Relaxed surfaces of OSn2 (Ibam)

Miller indices refer to the conventional cell with roughly a = 8.9 Å, b = 5.2 Å, c = 5.6 Å. A slab's termination, or an adsorbate's site, needn't be the most stable one. Unless it was free, the lattice is the bulk crystal's, which may come from another functional.

A (100) slab (6 O and 12 Sn atoms), relaxed in r2SCAN:
18
Lattice="4.9556 0 0 0 5.4142 0 0 0 25.5972" pbc="T T F"
Sn 1.286 0 7.124
Sn 3.669 2.707 7.124
O 0 1.354 8.254
O 0 4.061 8.254
Sn 3.513 0 9.365
Sn 1.442 2.707 9.365
Sn 1.118 0 11.668
Sn 3.838 2.707 11.668
O 2.478 1.354 12.799
O 2.478 4.061 12.799
Sn 3.838 0 13.929
Sn 1.118 2.707 13.929
Sn 1.442 0 16.232
Sn 3.513 2.707 16.232
O 0 1.354 17.344
O 0 4.061 17.344
Sn 3.669 0 18.473
Sn 1.286 2.707 18.473

A (310) slab (10 O and 20 Sn atoms), relaxed in r2SCAN with the first 11 atoms held:
30
Lattice="5.4142 0 0 -2.7071 8.7123 0 0 0 26.5206" pbc="T T F"
Sn 2.707 4.148 11.626
Sn 2.707 7.47 12.309
O 1.354 0.512 12.543
O 4.061 0.512 12.543
Sn 0 2.267 12.777
Sn 0 5.588 13.46
Sn 0 8.632 14.211
Sn 2.707 3.242 14.894
O -1.354 4.996 15.128
O 1.354 4.996 15.128
Sn 2.707 6.751 15.362
Sn 0 7.141 6.939
O 1.409 0.023 7.445
O 4.005 0.023 7.445
Sn 2.707 1.602 7.933
Sn 2.707 5.134 8.235
Sn 2.707 8.255 8.906
Sn 0 2.784 9.737
O -1.361 4.596 9.871
O 1.361 4.596 9.871
Sn 0 6.306 10.028
Sn 2.707 1.196 10.968
Sn 0 1.441 16.003
Sn 0 4.534 16.805
O 1.343 0.915 17.637
O 4.071 0.915 17.637
Sn 0 7.707 17.676
Sn 2.707 2.548 18.001
Sn 2.707 6.213 18.262
Sn 0 0.318 19.285
